Relaxed structures from a DFT study of an adlayer of atomic I on Si-terminated Mo5Si3(110)

They can include metastable forms and reference structures, such as a clean host or a free molecule. Learned potentials proposed many of the starting structures, and made any amorphous part.

A slab (I6Mo30Si24), relaxed in rev-vdW-DF2 with the first 21 atoms held:
60
Lattice="10.0396 0 0 -0.743 10.012 0 0 0 22.5" pbc="T T F"
Si 9.141 0.834 6
Si 7.344 2.503 6
Si 5.547 4.172 6
Si 3.75 5.84 6
Si 1.953 7.509 6
Si 0.156 9.178 6
Mo 6.842 0.161 7.01
Mo 1.4 1.508 7.01
Mo 3.248 3.498 7.01
Mo 7.846 4.845 7.01
Mo -0.346 6.835 7.01
Mo 4.251 8.183 7.01
Si 4.121 0.834 7.129
Si 0.527 4.172 7.129
Si 6.973 7.509 7.129
Mo 8.93 2.409 8.058
Mo 5.758 2.597 8.058
Mo 5.335 5.746 8.058
Mo 2.164 5.935 8.058
Mo 1.741 9.083 8.058
Mo 8.61 9.272 8.058
Mo 5.011 0.007 9.403
Si 0.755 0.842 9.396
Si 7.49 0.828 9.396
Mo 3.231 1.662 9.403
Mo 1.417 3.344 9.403
Si 3.896 4.165 9.396
Si 7.2 4.179 9.396
Mo -0.364 5 9.403
Mo 7.862 6.681 9.403
Si 0.302 7.502 9.396
Si 3.606 7.517 9.396
Mo 6.082 8.337 9.403
Mo 8.935 2.425 10.787
Mo 5.755 2.584 10.778
Mo 5.341 5.762 10.786
Mo 2.162 5.921 10.777
Mo 1.746 9.1 10.786
Mo 8.607 9.258 10.777
Si 4.119 0.84 11.69
Si 0.524 4.178 11.69
Si 6.97 7.514 11.689
Mo 6.85 0.165 11.83
Mo 1.395 1.508 11.831
Mo 3.255 3.503 11.83
Mo 7.841 4.846 11.831
Mo -0.338 6.84 11.831
Mo 4.246 8.183 11.831
Si 9.143 0.828 12.756
Si 5.549 4.166 12.756
Si 1.955 7.503 12.756
Si 7.349 2.505 12.891
Si 3.755 5.842 12.892
Si 0.161 9.18 12.892
I 2.297 2.535 14.267
I 8.742 5.873 14.267
I 5.149 9.209 14.267
I 7.429 2.485 15.451
I 3.828 5.825 15.452
I 0.242 9.16 15.451

A slab (I6Mo30Si24), relaxed in rev-vdW-DF2 with the first 21 atoms held:
60
Lattice="10.0396 0 0 -0.743 10.012 0 0 0 22.5" pbc="T T F"
Si 9.141 0.834 6
Si 7.344 2.503 6
Si 5.547 4.172 6
Si 3.75 5.84 6
Si 1.953 7.509 6
Si 0.156 9.178 6
Mo 6.842 0.161 7.01
Mo 1.4 1.508 7.01
Mo 3.248 3.498 7.01
Mo 7.846 4.845 7.01
Mo -0.346 6.835 7.01
Mo 4.251 8.183 7.01
Si 4.121 0.834 7.129
Si 0.527 4.172 7.129
Si 6.973 7.509 7.129
Mo 8.93 2.409 8.058
Mo 5.758 2.597 8.058
Mo 5.335 5.746 8.058
Mo 2.164 5.935 8.058
Mo 1.741 9.083 8.058
Mo 8.61 9.272 8.058
Mo 5.011 0.007 9.403
Si 0.755 0.842 9.396
Si 7.491 0.827 9.396
Mo 3.23 1.662 9.403
Mo 1.417 3.344 9.403
Si 3.897 4.165 9.396
Si 7.2 4.18 9.396
Mo -0.364 5 9.403
Mo 7.863 6.682 9.403
Si 0.302 7.502 9.396
Si 3.606 7.517 9.396
Mo 6.082 8.337 9.403
Mo 8.935 2.425 10.787
Mo 5.757 2.584 10.775
Mo 5.341 5.763 10.788
Mo 2.162 5.921 10.775
Mo 1.747 9.1 10.787
Mo 8.607 9.258 10.776
Si 4.117 0.843 11.69
Si 0.523 4.179 11.69
Si 6.968 7.517 11.69
Mo 6.851 0.166 11.831
Mo 1.396 1.509 11.831
Mo 3.257 3.503 11.831
Mo 7.842 4.846 11.831
Mo -0.338 6.84 11.83
Mo 4.247 8.184 11.831
Si 9.144 0.826 12.756
Si 5.55 4.162 12.756
Si 1.956 7.5 12.756
Si 7.352 2.505 12.891
Si 3.758 5.843 12.891
Si 0.163 9.18 12.891
I 2.284 2.549 14.267
I 8.729 5.886 14.267
I 5.136 9.223 14.267
I 7.463 2.479 15.451
I 3.871 5.816 15.45
I 0.269 9.156 15.45

A slab (I7Mo30Si24), relaxed in rev-vdW-DF2 with the first 21 atoms held:
61
Lattice="10.0396 0 0 -0.743 10.012 0 0 0 22.5" pbc="T T F"
Si 9.141 0.834 6
Si 7.344 2.503 6
Si 5.547 4.172 6
Si 3.75 5.84 6
Si 1.953 7.509 6
Si 0.156 9.178 6
Mo 6.842 0.161 7.01
Mo 1.4 1.508 7.01
Mo 3.248 3.498 7.01
Mo 7.846 4.845 7.01
Mo -0.346 6.835 7.01
Mo 4.251 8.183 7.01
Si 4.121 0.834 7.129
Si 0.527 4.172 7.129
Si 6.973 7.509 7.129
Mo 8.93 2.409 8.058
Mo 5.758 2.597 8.058
Mo 5.335 5.746 8.058
Mo 2.164 5.935 8.058
Mo 1.741 9.083 8.058
Mo 8.61 9.272 8.058
Mo 5.007 0.012 9.39
Si 0.767 0.826 9.397
Si 7.469 0.839 9.388
Mo 3.231 1.661 9.393
Mo 1.416 3.345 9.394
Si 3.881 4.18 9.397
Si 7.219 4.167 9.388
Mo -0.359 4.995 9.39
Mo 7.863 6.681 9.41
Si 0.284 7.511 9.388
Si 3.621 7.508 9.388
Mo 6.081 8.337 9.41
Mo 8.918 2.419 10.767
Mo 5.769 2.587 10.767
Mo 5.36 5.774 10.787
Mo 2.152 5.945 10.767
Mo 1.752 9.074 10.767
Mo 8.583 9.245 10.787
Si 4.099 0.855 11.671
Si 0.549 4.151 11.671
Si 6.972 7.509 11.707
Mo 6.836 0.185 11.814
Mo 1.386 1.492 11.835
Mo 3.262 3.513 11.834
Mo 7.851 4.823 11.815
Mo -0.322 6.831 11.815
Mo 4.228 8.187 11.814
Si 9.124 0.807 12.789
Si 5.562 4.199 12.789
Si 3.775 5.858 12.789
Si 0.129 9.159 12.789
Si 7.344 2.504 12.912
Si 1.953 7.511 12.912
I 8.869 5.748 14.232
I 5.076 9.271 14.231
I 2.324 2.503 14.287
I 4.996 5.383 15.183
I 8.946 9.637 15.184
I 7.342 2.503 15.515
I 1.952 7.511 15.515

A slab (I7Mo30Si24), relaxed in rev-vdW-DF2 with the first 21 atoms held:
61
Lattice="10.0396 0 0 -0.743 10.012 0 0 0 22.5" pbc="T T F"
Si 9.141 0.834 6
Si 7.344 2.503 6
Si 5.547 4.172 6
Si 3.75 5.84 6
Si 1.953 7.509 6
Si 0.156 9.178 6
Mo 6.842 0.161 7.01
Mo 1.4 1.508 7.01
Mo 3.248 3.498 7.01
Mo 7.846 4.845 7.01
Mo -0.346 6.835 7.01
Mo 4.251 8.183 7.01
Si 4.121 0.834 7.129
Si 0.527 4.172 7.129
Si 6.973 7.509 7.129
Mo 8.93 2.409 8.058
Mo 5.758 2.597 8.058
Mo 5.335 5.746 8.058
Mo 2.164 5.935 8.058
Mo 1.741 9.083 8.058
Mo 8.61 9.272 8.058
Si 0.756 0.842 9.373
Si 7.486 0.827 9.373
Mo 1.413 3.35 9.423
Si 3.885 4.179 9.388
Si 7.184 4.179 9.392
Mo -0.371 5.005 9.38
Mo 7.871 6.676 9.38
Si 0.316 7.502 9.392
Si 3.614 7.502 9.388
Mo 6.086 8.331 9.423
Mo 5 0.013 9.456
Mo 3.242 1.655 9.456
Mo 8.885 2.45 10.751
Mo 5.713 2.554 10.778
Mo 5.365 5.721 10.786
Mo 2.135 5.959 10.786
Mo 1.786 9.127 10.779
Mo 8.654 9.231 10.751
Si 0.462 4.217 11.695
Si 7.038 7.464 11.695
Mo 6.865 0.182 11.759
Mo 1.377 1.487 11.759
Mo 3.253 3.502 11.781
Mo 7.841 4.85 11.833
Mo -0.341 6.831 11.833
Mo 4.247 8.178 11.782
Si 4.121 0.834 12
Si 9.141 0.834 12.667
Si 5.526 4.126 12.784
Si 3.75 5.84 12.847
Si 1.973 7.554 12.784
Si 7.337 2.492 12.887
Si 0.163 9.189 12.887
I 1.646 3.062 14.044
I 5.853 8.62 14.045
I 8.769 5.841 14.266
I 4.123 0.837 14.797
I 7.73 2.389 15.419
I 3.752 5.84 15.428
I -0.221 9.29 15.42

A slab (I8Mo30Si24), relaxed in rev-vdW-DF2 with the first 21 atoms held:
62
Lattice="10.0396 0 0 -0.743 10.012 0 0 0 22.5" pbc="T T F"
Si 9.141 0.834 6
Si 7.344 2.503 6
Si 5.547 4.172 6
Si 3.75 5.84 6
Si 1.953 7.509 6
Si 0.156 9.178 6
Mo 6.842 0.161 7.01
Mo 1.4 1.508 7.01
Mo 3.248 3.498 7.01
Mo 7.846 4.845 7.01
Mo -0.346 6.835 7.01
Mo 4.251 8.183 7.01
Si 4.121 0.834 7.129
Si 0.527 4.172 7.129
Si 6.973 7.509 7.129
Mo 8.93 2.409 8.058
Mo 5.758 2.597 8.058
Mo 5.335 5.746 8.058
Mo 2.164 5.935 8.058
Mo 1.741 9.083 8.058
Mo 8.61 9.272 8.058
Si 0.763 0.828 9.378
Si 7.476 0.828 9.377
Mo 1.408 3.354 9.415
Si 3.879 4.184 9.378
Si 7.205 4.155 9.386
Mo -0.371 5.005 9.366
Mo 7.871 6.675 9.377
Si 0.294 7.526 9.386
Si 3.633 7.502 9.377
Mo 6.088 8.33 9.42
Mo 5 0.018 9.456
Mo 3.24 1.653 9.454
Mo 8.872 2.437 10.743
Mo 2.132 5.989 10.743
Mo 5.719 2.522 10.794
Mo 5.379 5.723 10.769
Mo 1.813 9.128 10.794
Mo 8.635 9.23 10.769
Si 0.467 4.227 11.683
Si 7.023 7.462 11.69
Mo 6.861 0.181 11.781
Mo 1.373 1.497 11.754
Mo 3.257 3.526 11.754
Mo 7.851 4.838 11.812
Mo -0.338 6.83 11.812
Mo 4.233 8.162 11.781
Si 4.109 0.846 12.011
Si 9.146 0.82 12.713
Si 3.764 5.836 12.713
Si 5.541 4.156 12.803
Si 0.17 9.185 12.803
Si 7.366 2.488 12.912
Si 1.969 7.488 12.912
I 1.607 3.169 14.021
I 5.761 8.634 14.069
I 8.742 5.866 14.225
I 4.04 0.911 14.777
I 5.025 5.064 15.217
I 9.267 9.632 15.217
I 7.65 2.484 15.485
I 1.996 7.208 15.485

A slab (I9Mo30Si24), relaxed in rev-vdW-DF2 with the first 21 atoms held:
63
Lattice="10.0396 0 0 -0.743 10.012 0 0 0 22.5" pbc="T T F"
Si 9.141 0.834 6
Si 7.344 2.503 6
Si 5.547 4.172 6
Si 3.75 5.84 6
Si 1.953 7.509 6
Si 0.156 9.178 6
Mo 6.842 0.161 7.01
Mo 1.4 1.508 7.01
Mo 3.248 3.498 7.01
Mo 7.846 4.845 7.01
Mo -0.346 6.835 7.01
Mo 4.251 8.183 7.01
Si 4.121 0.834 7.129
Si 0.527 4.172 7.129
Si 6.973 7.509 7.129
Mo 8.93 2.409 8.058
Mo 5.758 2.597 8.058
Mo 5.335 5.746 8.058
Mo 2.164 5.935 8.058
Mo 1.741 9.083 8.058
Mo 8.61 9.272 8.058
Mo 4.996 0.022 9.444
Si 0.772 0.82 9.382
Si 7.482 0.838 9.381
Mo 3.221 1.67 9.381
Mo 1.402 3.36 9.441
Si 3.888 4.175 9.382
Si 7.218 4.158 9.382
Mo 9.667 5.008 9.381
Mo 7.847 6.697 9.441
Si 0.293 7.512 9.382
Si 3.623 7.495 9.382
Mo 6.072 8.345 9.382
Mo 8.924 2.402 10.783
Mo 5.765 2.604 10.783
Mo 5.33 5.74 10.784
Mo 2.17 5.941 10.784
Mo 1.736 9.076 10.783
Mo 8.615 9.277 10.784
Si 4.017 0.931 11.728
Si 0.423 4.269 11.726
Si 6.869 7.605 11.726
Mo 6.885 0.215 11.78
Mo 1.348 1.461 11.78
Mo 3.291 3.553 11.78
Mo 7.794 4.799 11.781
Mo -0.303 6.89 11.781
Mo 4.201 8.135 11.78
Si 9.135 0.641 12.924
Si 7.537 2.524 12.924
Si 5.541 3.977 12.923
Si 3.942 5.86 12.924
Si 1.947 7.315 12.924
Si 0.349 9.197 12.923
I 1.704 3.079 13.953
I 8.158 6.408 13.956
I 4.559 9.75 13.954
I 5.008 2.896 15.353
I 8.574 3.132 15.357
I 1.417 6.236 15.357
I 4.983 6.47 15.352
I 7.861 9.571 15.352
I 1.388 9.81 15.353
